Relaxed structures from a DFT study of an O vacancy near the interface of Al2O3 on 4H-SiC(0001)

They can include metastable forms and reference structures, such as a clean host or a free molecule. Learned potentials proposed many of the starting structures, and made any amorphous part.

A periodic cell (Al50C75H4O81Si75), relaxed in r2SCAN:
285
Lattice="11.0974 0 0 -0.4268 11.0892 0 0.2194 0.2714 24.2736" pbc="T T T"
C 8.173 0.785 0.14
C 10.304 3.056 0.249
C 7.319 3.749 0.218
C 4.294 4.443 0.196
C 6.474 6.662 0.233
C 3.408 7.528 0.21
C 5.582 9.635 0.166
C 0.039 0.113 0.295
C 5.184 1.528 0.334
C 1.265 5.201 0.33
C 0.436 8.183 0.277
C 8.693 8.908 0.257
C 2.612 10.499 0.273
C 2.218 2.332 0.369
C 9.455 5.978 0.415
Si 6.487 0.266 0.806
Si 8.597 2.504 0.804
Si 4.73 6.204 0.75
Si 1.706 6.991 0.842
Si 6.892 8.412 0.773
Si 0.881 9.914 0.84
Si 0.463 1.836 0.901
Si 5.618 3.275 0.86
Si 7.727 5.455 0.897
Si 3.919 9.215 0.873
Si 9.002 10.684 0.871
Si 3.499 1.079 0.989
Si 2.634 4.05 0.983
Si 10.689 4.726 1.033
Si 9.908 7.69 1.009
C 6.479 0.302 2.732
C 8.605 2.527 2.738
C 4.74 6.243 2.698
C 6.919 8.451 2.707
C 3.486 1.074 2.833
C 0.505 1.82 2.792
C 5.617 3.281 2.762
C 2.625 4.04 2.837
C 7.743 5.484 2.788
C 1.765 6.966 2.759
C 3.9 9.21 2.759
C 0.922 9.945 2.753
C 9.029 10.671 2.77
C 10.724 4.751 2.873
C 9.887 7.711 2.856
Si 5.198 7.962 3.347
Si 1.771 0.571 3.414
Si 9.881 1.311 3.397
Si 6.902 2.034 3.374
Si 3.924 2.805 3.43
Si 9.006 4.244 3.431
Si 6.03 5.012 3.384
Si 3.06 5.772 3.409
Si 8.169 7.217 3.412
Si 2.197 8.703 3.385
Si 10.314 9.452 3.414
Si 7.326 10.171 3.385
Si 4.357 10.92 3.406
Si 0.922 3.528 3.456
Si 0.074 6.485 3.452
C 1.785 0.573 5.306
C 9.893 1.317 5.3
C 6.904 2.045 5.285
C 3.924 2.8 5.313
C 0.936 3.532 5.332
C 9.03 4.262 5.322
C 6.046 5.017 5.289
C 3.071 5.765 5.308
C 0.086 6.491 5.333
C 8.183 7.23 5.31
C 5.207 7.967 5.265
C 2.216 8.709 5.29
C 10.325 9.456 5.308
C 7.334 10.177 5.291
C 4.356 10.925 5.3
Si 6.49 0.321 5.927
Si 3.499 1.069 5.917
Si 0.506 1.804 5.928
Si 8.604 2.537 5.931
Si 5.636 3.289 5.916
Si 2.647 4.036 5.93
Si 10.746 4.764 5.938
Si 7.756 5.507 5.929
Si 4.782 6.253 5.921
Si 1.794 6.994 5.938
Si 9.898 7.729 5.934
Si 6.904 8.46 5.929
Si 3.934 9.198 5.912
Si 0.937 9.937 5.925
Si 9.039 10.682 5.926
C 6.497 0.325 7.824
C 3.51 1.074 7.802
C 0.519 1.809 7.812
C 8.608 2.543 7.823
C 5.644 3.296 7.805
C 2.655 4.037 7.816
C 10.76 4.769 7.822
C 7.779 5.516 7.817
C 4.794 6.255 7.817
C 1.805 6.998 7.83
C 9.913 7.734 7.822
C 6.913 8.463 7.825
C 3.947 9.205 7.81
C 0.951 9.938 7.812
C 9.048 10.685 7.817
Si 5.223 1.567 8.432
Si 2.235 2.306 8.426
Si 10.319 3.036 8.422
Si 4.369 4.529 8.432
Si 1.375 5.273 8.436
Si 2.664 10.434 8.426
Si -0.333 11.167 8.429
Si 8.195 0.816 8.478
Si 7.344 3.804 8.451
Si 9.489 6.014 8.454
Si 6.506 6.737 8.471
Si 3.52 7.49 8.453
Si 0.52 8.224 8.47
Si 8.623 8.957 8.456
Si 5.65 9.695 8.486
C 5.229 1.576 10.313
C 2.248 2.314 10.342
C 10.314 3.036 10.303
C 7.343 3.822 10.346
C 4.366 4.53 10.331
C 1.39 5.281 10.335
C 9.527 6.02 10.345
C 8.633 8.956 10.321
C 2.681 10.441 10.308
C -0.315 11.168 10.313
C 8.201 0.815 10.402
C 6.524 6.726 10.373
C 3.53 7.497 10.352
C 0.541 8.237 10.401
C 5.662 9.697 10.417
Si 0.51 1.81 10.845
Si 3.54 1.061 10.913
Si 8.594 2.561 10.928
Si 5.641 3.302 10.941
Si 2.664 4.057 10.892
Si 10.784 4.756 10.903
Si 4.811 6.254 10.95
Si 0.986 9.98 10.934
Si 6.485 0.347 11.022
Si 7.842 5.535 11.022
Si 1.832 7 10.966
Si 9.908 7.758 11.001
Si 6.956 8.444 11.037
Si 3.95 9.214 10.99
Si 9.079 10.654 10.992
H 0.539 1.821 12.347
O 10.84 4.538 12.521
H 4.73 6.215 12.451
O 3.587 0.989 12.591
O 8.419 2.718 12.556
O 5.543 3.234 12.595
O 2.648 4.104 12.586
O 1.978 7.028 12.629
O 9.814 7.876 12.646
O 7.03 8.258 12.632
O 3.847 9.326 12.649
O 1.095 10.043 12.613
O 9.247 10.573 12.576
O 6.288 0.475 12.677
O 8.146 5.61 12.659
Al 4.357 10.898 13.545
Al 3.902 2.987 13.646
Al 9.232 4.211 13.578
Al 8.253 7.433 13.613
Al 6.963 2.35 13.716
Al 0.935 3.52 13.676
Al 2.072 8.652 13.735
Al 10.155 9.582 13.758
Al 1.833 0.434 13.902
Al 2.729 5.777 13.908
O 2.16 2.217 14.196
O 10.45 2.927 14.22
O 11.217 0.219 14.46
O 5.119 1.965 14.569
O 7.709 3.77 14.639
O 0.44 8.708 14.626
O 2.727 10.371 14.589
O 8.133 1.083 14.733
O 3.985 4.579 14.653
O 1.323 4.968 14.652
O 2.952 7.356 14.793
O 8.819 8.891 14.757
Al 9.936 1.412 14.879
O 9.688 5.42 14.89
O 7.519 6.849 15.19
O 5.138 10.596 15.262
Al 7.863 5.173 15.711
Al 0.095 5.486 15.82
Al 6.752 11.236 15.866
Al 4.862 1.462 16.216
Al 3.643 9.833 16.207
Al 8.01 8.333 16.262
Al 4.415 4.463 16.377
Al 0.161 8.569 16.399
O 10.21 1.893 16.587
O 0.874 6.894 16.598
Al 2.732 7.283 16.563
O 6.193 4.473 16.761
O 2.091 9.032 16.818
O 6.485 1.507 16.914
O 7.375 9.978 16.902
O 4.017 2.825 17.011
O 4.332 8.181 16.988
O 3.844 0.312 17.065
O -0.097 10.224 17.076
O 8.899 5.039 17.224
O 3.175 5.55 17.176
O 0.359 4.4 17.284
O 9.527 8.04 17.296
Al 9.934 3.423 17.631
Al 10.909 0.711 17.695
O 7.11 7.369 17.66
Al 6.774 3.087 17.783
Al 1.86 4.824 18.209
Al 8.613 6.501 18.225
Al 1.469 10.139 18.157
O 1.55 0.891 18.284
Al 3.19 1.74 18.281
Al 5.541 7.897 18.27
O 8.393 2.841 18.401
O 9.049 11.211 18.623
Al 7.317 10.366 18.751
O 0.54 8.75 18.942
O 5.611 9.595 18.889
O 2.33 3.269 19.004
O 10.644 2.43 19.078
Al 9.845 8.776 19.111
O 4.562 1.25 19.449
O 5.986 3.537 19.388
O 2.695 10.138 19.365
O 9.855 6.936 19.525
Al 8.992 1.564 19.572
O 7.852 5.574 19.618
O 1.639 5.929 19.595
O 5.139 6.597 19.602
O 8.095 9.011 19.634
Al 4.309 10.561 19.591
O 7.233 0.85 19.698
Al 6.21 5.198 19.945
Al 1.019 2.61 20.008
Al 1.293 7.636 20.019
Al 5.894 2.052 20.428
O 2.888 8.04 20.685
Al 9.063 6.055 20.818
O 10.097 9.634 20.835
O 1.61 1.269 21.032
O 9.684 1.149 21.222
O 0.692 3.928 21.186
Al 4.206 7.04 21.181
Al 1.59 5.514 21.435
Al 8.497 9.11 21.434
O 4.46 10.245 21.36
O 4.496 2.569 21.646
O 0.507 7.088 21.571
Al -0.138 11.107 21.566
O 3.433 5.434 21.66
O 7.242 2.335 21.806
O 6.415 5.138 21.802
O 8.282 7.294 21.795
O 9.248 4.62 21.936
O 5.661 7.891 21.87
Al 2.864 9.467 21.915
O 1.128 9.74 21.913
O 7.287 10.32 21.988
Al 3.053 1.487 22.093
Al 8.338 0.92 22.385
Al 7.616 3.925 22.524
Al 5.708 9.633 22.459
Al 4.032 4.045 22.648
Al 6.796 6.776 22.588
Al 10.832 3.989 22.701
Al 0.094 8.511 22.655
O 3.434 8.102 23.041
O 9.429 9.117 23.111
O 2.916 11.085 23.067
O 11.239 0.64 23.174
O 2.637 2.846 23.173
O 1.118 5.18 23.188
H 5.383 1.787 23.515
H 9.719 6.284 23.598

A periodic cell (Al100C150H8O161Si150, charge +2), relaxed in HSE06:
569
Lattice="10.6706 11.0892 0 -11.5242 11.0892 0 0.2194 0.2714 24.2736" pbc="T T T"
C -3.347 11.874 0.137
C 7.709 11.86 0.132
C -0.805 3.031 0.24
C -3.794 3.736 0.216
C 3.381 7.512 0.235
C -5.512 9.624 0.194
C 5.542 9.61 0.176
C -4.219 14.816 0.227
C -7.252 15.505 0.193
C 3.838 15.533 0.211
C -5.079 17.731 0.218
C -0.014 19.286 0.211
C 0.031 0.057 0.314
C 1.254 5.185 0.337
C -4.615 6.655 0.253
C -7.672 7.5 0.276
C 0.425 8.175 0.293
C -2.403 8.912 0.256
C -8.519 10.453 0.304
C 2.594 10.498 0.277
C -0.39 11.215 0.306
C -6.358 12.591 0.333
C 4.727 12.608 0.337
C -1.212 14.173 0.256
C -2.888 19.98 0.279
C 2.206 2.301 0.368
C -1.652 5.962 0.432
C 1.767 13.431 0.408
C 0.844 16.32 0.379
C -2.087 17.059 0.434
Si -2.523 2.488 0.807
Si -6.365 6.188 0.794
Si 4.708 6.181 0.755
Si -4.202 8.402 0.804
Si 6.855 8.383 0.794
Si -5.037 11.349 0.818
Si 6.02 11.334 0.816
Si -2.924 13.598 0.814
Si 0.447 1.803 0.894
Si -3.378 5.437 0.923
Si 1.686 6.971 0.872
Si -7.178 9.194 0.917
Si 3.885 9.199 0.901
Si -10.24 9.877 0.906
Si 0.866 9.915 0.86
Si -2.099 10.684 0.881
Si 8.97 10.657 0.872
Si 0.016 12.938 0.932
Si -5.921 14.343 0.864
Si 5.164 14.355 0.859
Si -3.817 16.528 0.899
Si 1.261 18.097 0.87
Si 2.618 4.022 0.989
Si -0.419 4.705 1.047
Si -1.204 7.68 1.024
Si -8.04 12.139 1.002
Si 3.046 12.165 1.012
Si 2.188 15.147 1.036
Si -1.635 18.775 0.999
Si -0.84 15.828 1.07
C -2.517 2.505 2.734
C -6.365 6.22 2.725
C 4.712 6.216 2.698
C -4.192 8.432 2.726
C 6.882 8.425 2.716
C -5.061 11.376 2.738
C 6.021 11.37 2.732
C -2.936 13.601 2.743
C 0.48 1.786 2.785
C 2.601 4.01 2.84
C -3.373 5.46 2.805
C 1.737 6.942 2.774
C -7.211 9.19 2.788
C 3.869 9.189 2.776
C -10.194 9.909 2.792
C 0.9 9.929 2.764
C -2.085 10.658 2.775
C 9.003 10.654 2.766
C -8.06 12.132 2.841
C 3.033 12.148 2.85
C 0.054 12.9 2.816
C -5.932 14.346 2.764
C 5.167 14.354 2.763
C -3.81 16.552 2.789
C 1.316 18.051 2.779
C -0.395 4.722 2.881
C -1.233 7.692 2.867
C 2.18 15.116 2.874
C -0.819 15.83 2.9
C -1.657 18.785 2.852
Si -1.244 1.287 3.398
Si -2.114 4.218 3.44
Si -5.087 4.988 3.405
Si 3.034 5.743 3.416
Si -2.949 7.193 3.429
Si -5.913 7.941 3.373
Si 5.166 7.934 3.357
Si -8.917 8.68 3.42
Si 2.167 8.68 3.399
Si -0.807 9.434 3.423
Si 7.297 10.145 3.382
Si -3.788 10.154 3.393
Si -6.757 10.898 3.422
Si 4.325 10.897 3.415
Si -9.777 11.631 3.425
Si 1.316 11.645 3.429
Si -1.666 12.387 3.411
Si -4.641 13.106 3.38
Si 6.448 13.102 3.373
Si -7.623 13.866 3.437
Si 3.476 13.876 3.449
Si -2.542 15.318 3.439
Si -5.522 16.077 3.386
Si 2.614 16.849 3.429
Si -3.381 18.282 3.408
Si -1.239 20.518 3.425
Si 0.899 3.495 3.459
Si 0.048 6.459 3.464
Si 0.471 14.604 3.482
Si -0.376 17.563 3.469
C 0.904 3.499 5.335
C -2.097 4.234 5.328
C -5.078 4.99 5.305
C 3.037 5.732 5.31
C 0.051 6.46 5.341
C -2.944 7.2 5.323
C -5.918 7.94 5.284
C 5.168 7.934 5.268
C -8.909 8.679 5.312
C 2.178 8.678 5.296
C -0.805 9.428 5.313
C -3.794 10.15 5.292
C 7.3 10.149 5.283
C -6.773 10.894 5.307
C 4.318 10.896 5.3
C -9.771 11.633 5.309
C 1.325 11.638 5.314
C -1.665 12.383 5.307
C 9.432 12.38 5.297
C -4.651 13.108 5.289
C 6.446 13.108 5.281
C -7.631 13.858 5.319
C 3.471 13.864 5.327
C 0.48 14.599 5.35
C -2.527 15.327 5.327
C -5.514 16.077 5.287
C 2.619 16.831 5.319
C -0.372 17.557 5.344
C -3.376 18.289 5.302
C -1.234 20.519 5.311
Si 0.471 1.771 5.927
Si 2.615 4.004 5.933
Si -0.383 4.732 5.943
Si -3.37 5.476 5.943
Si -6.345 6.226 5.94
Si 4.745 6.219 5.924
Si 1.758 6.959 5.941
Si -1.232 7.701 5.941
Si -4.223 8.433 5.938
Si 6.869 8.428 5.919
Si -7.198 9.169 5.93
Si 3.893 9.167 5.909
Si 0.903 9.91 5.926
Si -2.093 10.656 5.922
Si 9.003 10.653 5.918
Si -5.069 11.381 5.925
Si 6.025 11.382 5.913
Si -8.058 12.125 5.921
Si 3.038 12.133 5.92
Si 0.044 12.871 5.934
Si -2.954 13.604 5.936
Si 8.143 13.599 5.929
Si -5.92 14.352 5.921
Si 5.182 14.352 5.927
Si 2.192 15.103 5.941
Si -0.813 15.829 5.949
Si -3.806 16.567 5.927
Si -1.667 18.791 5.928
Si 0.477 20.996 5.93
Si 1.337 18.049 5.951
C 0.477 1.769 7.81
C 2.615 4.002 7.819
C -0.375 4.733 7.829
C -3.352 5.481 7.834
C 4.749 6.216 7.819
C 1.762 6.956 7.831
C -1.224 7.703 7.832
C -4.222 8.43 7.833
C 6.868 8.429 7.812
C -7.201 9.167 7.826
C 3.894 9.171 7.803
C 0.908 9.906 7.811
C -2.095 10.655 7.806
C 9.003 10.656 7.807
C -5.076 11.374 7.814
C 6.019 11.38 7.801
C -8.056 12.123 7.802
C 3.039 12.137 7.803
C 0.048 12.871 7.812
C -2.959 13.603 7.828
C 8.14 13.603 7.822
C -5.917 14.354 7.812
C 5.187 14.356 7.815
C 2.194 15.099 7.821
C -0.81 15.826 7.829
C -3.795 16.57 7.812
C 4.332 17.312 7.835
C 1.34 18.037 7.832
C -1.664 18.792 7.804
C 0.482 20.987 7.813
Si -0.816 2.999 8.415
Si 1.335 5.23 8.448
Si 3.474 7.45 8.442
Si 8.575 8.928 8.437
Si -8.484 10.4 8.445
Si 2.616 10.409 8.417
Si -0.382 11.14 8.41
Si 7.711 11.873 8.441
Si -6.343 12.622 8.422
Si 4.755 12.628 8.418
Si -9.33 13.356 8.412
Si 1.76 13.377 8.42
Si -1.248 14.095 8.434
Si -7.199 15.578 8.443
Si -2.09 17.074 8.442
Si 0.046 19.258 8.441
Si -0.801 22.212 8.421
Si -1.643 5.978 8.463
Si -4.628 6.703 8.481
Si 0.485 8.187 8.463
Si -2.516 8.933 8.451
Si -5.501 9.654 8.484
Si 5.599 9.658 8.455
Si -3.385 11.872 8.451
Si -4.22 14.863 8.466
Si 6.881 14.86 8.47
Si 3.905 15.584 8.45
Si 0.902 16.314 8.456
Si -5.065 17.792 8.463
Si 3.044 18.538 8.469
C -0.824 2.985 10.296
C 3.476 7.451 10.335
C -2.509 8.94 10.333
C 8.573 8.939 10.314
C -8.485 10.408 10.347
C 2.62 10.423 10.31
C -0.381 11.139 10.283
C 7.686 11.868 10.345
C -6.343 12.63 10.289
C 4.751 12.635 10.295
C -9.325 13.357 10.311
C 1.762 13.388 10.322
C -1.264 14.083 10.319
C 3.906 15.575 10.344
C -2.073 17.09 10.311
C 0.056 19.242 10.326
C -0.793 22.2 10.314
C 1.343 5.226 10.36
C -1.602 5.988 10.36
C -4.608 6.689 10.381
C 0.509 8.194 10.388
C -5.508 9.638 10.406
C 5.592 9.651 10.37
C -3.406 11.861 10.355
C -4.218 14.882 10.384
C 6.887 14.875 10.394
C -7.208 15.57 10.354
C 0.9 16.295 10.354
C -5.058 17.783 10.359
C 3.038 18.531 10.373
Si 0.483 1.758 10.82
Si 2.61 3.984 10.9
Si -0.362 4.701 10.932
Si 4.76 6.215 10.941
Si 3.885 9.169 10.941
Si 0.914 9.949 10.899
Si -2.09 10.662 10.922
Si 8.999 10.654 10.909
Si -8.03 12.136 10.913
Si 3.044 12.161 10.852
Si 0.044 12.866 10.852
Si -2.982 13.592 10.901
Si 8.129 13.587 10.886
Si -5.919 14.34 10.949
Si 2.199 15.107 10.946
Si -0.834 15.824 10.936
Si -1.665 18.81 10.947
Si 0.485 20.951 10.93
Si -3.283 5.512 11.046
Si 1.795 6.947 10.975
Si -1.218 7.737 10.967
Si -4.2 8.411 11.024
Si 6.884 8.415 11.005
Si -7.226 9.162 11
Si -5.124 11.376 10.998
Si 5.971 11.374 10.983
Si 5.172 14.344 10.967
Si -3.731 16.621 11.044
Si 4.343 17.3 10.963
Si 1.326 18.003 10.958
H 0.541 1.791 12.327
H 0.103 12.787 12.342
H 4.682 6.181 12.442
O 9.105 10.773 12.533
O 3.058 12.204 12.543
O -0.937 15.764 12.517
H 4.311 17.271 12.455
O 2.56 3.915 12.608
O -0.332 4.449 12.553
O 1.98 6.936 12.632
O -1.304 7.929 12.617
O -4.1 8.252 12.622
O 6.936 8.279 12.601
O 3.761 9.279 12.601
O 0.911 10.016 12.569
O -1.959 10.75 12.571
O -5.353 11.431 12.63
O 5.722 11.433 12.633
O -7.905 12.217 12.573
O -3.108 13.532 12.56
O 8.052 13.558 12.556
O 5.112 14.205 12.626
O -5.979 14.257 12.606
O 2.336 15.139 12.618
O 1.408 17.951 12.621
O -1.76 18.996 12.593
O 0.457 20.725 12.565
O -2.943 5.607 12.682
O -7.389 9.28 12.663
O -3.478 16.769 12.678
Al 4.121 10.965 13.41
Al -6.886 10.898 13.497
Al -1.856 4.112 13.635
Al -2.872 7.442 13.573
Al -7.701 13.876 13.622
Al -2.217 15.272 13.624
Al -3.352 18.565 13.564
Al 1.535 19.556 13.647
Al 0.896 3.316 13.725
Al -0.853 9.499 13.685
Al -1.937 12.188 13.749
Al 9.233 12.199 13.711
Al 6.449 13.342 13.723
Al -4.652 13.473 13.732
Al 3.391 13.913 13.671
Al -1.263 20.556 13.659
Al 2.227 8.597 13.776
Al 2.7 5.627 13.877
Al 1.305 11.388 13.896
Al 2.125 16.532 13.91
O -1.226 13.773 14.119
O -0.713 2.701 14.186
O 10.617 11.194 14.29
O 2.697 10.378 14.428
O -0.436 11.244 14.38
O -9.446 13.153 14.448
O 1.706 13.071 14.46
O -3.458 3.744 14.561
O 3.941 4.426 14.628
O 1.287 4.82 14.647
O 0.526 8.632 14.586
O -8.399 10.399 14.634
O -3.538 12.12 14.603
O 7.659 12.152 14.608
O 4.71 12.789 14.567
O -6.432 12.989 14.605
O -3.813 14.885 14.582
O -2.73 20.037 14.597
O -2.25 8.907 14.698
O 2.451 18.191 14.72
O 0.038 19.758 14.741
O 3.013 7.188 14.771
O 3.47 15.427 14.759
Al -9.944 11.437 14.868
O 0.817 15.713 14.936
O -1.426 5.246 15.026
Al 0.277 13.98 14.97
O -1.78 16.355 15.045
O -3.5 6.852 15.187
O -5.958 10.529 15.231
O -3.871 17.976 15.24
Al -3.303 5.141 15.666
Al -3.581 16.268 15.711
Al 0.127 5.374 15.825
Al -4.363 11.199 15.8
Al -0.308 16.621 15.967
Al -7.343 9.696 16.089
Al -2.999 8.347 16.225
Al -6.695 12.409 16.228
Al -3.313 19.578 16.192
Al 0.25 8.5 16.329
Al 7.841 11.983 16.329
Al 4.847 12.527 16.305
Al -7.095 15.429 16.329
Al 3.971 15.465 16.44
Al 2.785 7.105 16.513
Al 2.398 18.274 16.479
Al -0.065 19.686 16.54
O 0.896 6.801 16.592
O -10.535 10.886 16.575
O 4.611 10.871 16.56
O -0.471 13.425 16.574
O -5.324 15.475 16.746
O 0.559 17.981 16.663
O -1.296 1.766 16.836
O -8.862 8.95 16.771
O 2.252 8.857 16.806
O 5.723 15.682 16.753
O -6.648 8.064 16.861
O -3.674 10.012 16.898
O 0.194 10.248 16.861
O 7.638 10.273 16.922
O -5.064 12.494 16.896
O 6.457 13.014 16.914
O -7.466 13.809 17.048
O 3.141 5.386 17.138
O -7.671 11.202 17.085
O 3.729 13.737 17.079
O 4.437 7.756 17.168
O -1.46 8.12 17.243
Al 3.943 9.457 17.194
O -1.789 19.559 17.155
O 0.295 4.347 17.346
O -2.458 4.851 17.316
O -2.674 16.127 17.317
O 2.796 16.612 17.263
Al -0.204 11.889 17.378
O -0.103 15.783 17.59
Al 0.062 0.904 17.741
O -3.864 7.426 17.661
Al -4.635 14.081 17.694
Al -1.452 14.609 17.724
O -4.206 18.577 17.705
Al -1.212 3.399 17.782
Al -9.268 10.444 17.854
Al 6.659 14.562 17.868
Al 1.588 10.091 18.027
O 1.482 11.955 18.137
O -2.959 13.689 18.083
Al 1.839 4.817 18.234
Al -5.508 7.793 18.204
Al -2.337 6.611 18.25
Al 5.707 7.631 18.366
O -9.725 12.15 18.441
Al 1.418 16.251 18.396
Al -2.899 17.539 18.364
O -1.463 11.227 18.516
Al -8.178 13.029 18.47
Al 2.813 13.116 18.468
O 0.151 20.176 18.623
O 3.186 10.039 18.729
Al 7.246 10.195 18.668
Al -3.973 10.293 18.691
O -2.599 2.907 18.826
O 5.625 9.407 18.825
O 9.665 11.03 18.797
O -5.546 9.49 18.886
O -0.285 2.352 19.048
O 0.573 8.973 18.981
Al -1.2 9.444 18.98
Al -1.621 20.125 19.033
O 2.448 3.38 19.139
O 1.898 14.547 19.096
O -0.859 13.696 19.214
O -8.393 9.966 19.292
O -0.946 6.863 19.448
Al -2.329 12.562 19.449
O -5.344 14.524 19.366
O 5.629 14.781 19.41
O -1.688 18.257 19.418
O -2.907 9.171 19.538
O 6.971 11.721 19.513
O -6.868 12.226 19.473
O 4.202 12.376 19.491
O 1.585 5.907 19.604
O 5.248 6.434 19.64
O -5.82 6.58 19.573
Al 4.536 10.604 19.63
O -4.099 11.869 19.563
Al 8.663 12.452 19.555
O -3.062 5.733 19.666
O 8.174 9.137 19.677
Al -6.799 10.427 19.692
O 1.267 17.513 19.686
O -3.501 16.644 19.776
Al 1.354 19.529 19.845
Al 0.853 7.509 19.917
Al 1.124 2.604 20.048
Al -4.685 5.313 19.999
Al -5.135 16.173 20.025
Al 0.58 13.909 20.143
Al -5.545 13.087 20.448
Al 5.342 13.399 20.506
O -7.73 8.182 20.644
O 2.72 7.986 20.684
O -0.984 9.728 20.829
Al -1.772 6.146 20.86
Al -2.144 17.364 20.944
O 1.195 12.439 20.997
O -1.351 20.706 21.038
Al 4.13 6.995 21.092
O -9.958 12.306 21.088
O 0.708 3.91 21.21
Al -6.701 6.974 21.18
O -1.793 12.198 21.183
O 0.282 15.254 21.21
O 4.37 10.163 21.32
O 9.182 12.227 21.294
Al 1.605 5.517 21.443
Al -2.56 9.162 21.394
Al 1.044 16.916 21.435
Al 8.456 9.133 21.469
O -6.587 10.337 21.459
Al 10.726 11.271 21.537
O 0.927 20.194 21.536
O 3.422 5.397 21.642
O 0.3 7.034 21.605
Al -0.152 11.177 21.588
O -7.047 13.587 21.624
O 3.944 13.759 21.643
O 2.974 16.613 21.644
O -2.704 7.364 21.747
O -0.533 17.93 21.744
O -4.58 5.214 21.809
O 5.569 7.833 21.842
O -4.244 13.392 21.779
O 6.727 13.438 21.76
O -5.113 16.15 21.84
O -3.324 18.44 21.755
O -5.299 7.918 21.873
O 1.104 9.763 21.928
O -1.808 4.655 21.957
Al 2.802 9.36 21.977
O -3.78 10.344 21.961
O 7.167 10.32 21.968
O -2.266 15.754 22
Al -8.087 9.337 22.082
Al -8.489 12.484 22.151
Al 2.561 12.591 22.177
Al -3.134 12.016 22.376
Al 7.752 11.991 22.402
Al -3.445 3.952 22.524
Al -5.317 9.64 22.502
Al 5.622 9.557 22.485
Al -3.844 15.007 22.537
Al -0.47 19.614 22.529
Al -4.16 6.827 22.615
Al -7.482 15.091 22.64
Al -4.76 17.835 22.557
Al -0.252 4.023 22.724
Al 0.062 8.535 22.694
Al 3.433 15.224 22.683
Al -0.677 15.271 22.754
O -7.535 8.019 23.122
O 3.409 8.095 23.092
O -1.669 9.171 23.122
O -8.327 10.93 23.084
O 2.917 11.075 23.084
O 1.134 5.19 23.2
O -11.143 11.393 23.181
O -0.205 11.783 23.195
O -8.873 13.87 23.189
O 2.143 13.945 23.227
O 0.79 16.353 23.238
O -2.223 20.215 23.159
H -6.149 12.85 23.513
H 4.913 12.876 23.519
H -1.387 6.267 23.616
H -1.806 17.372 23.62
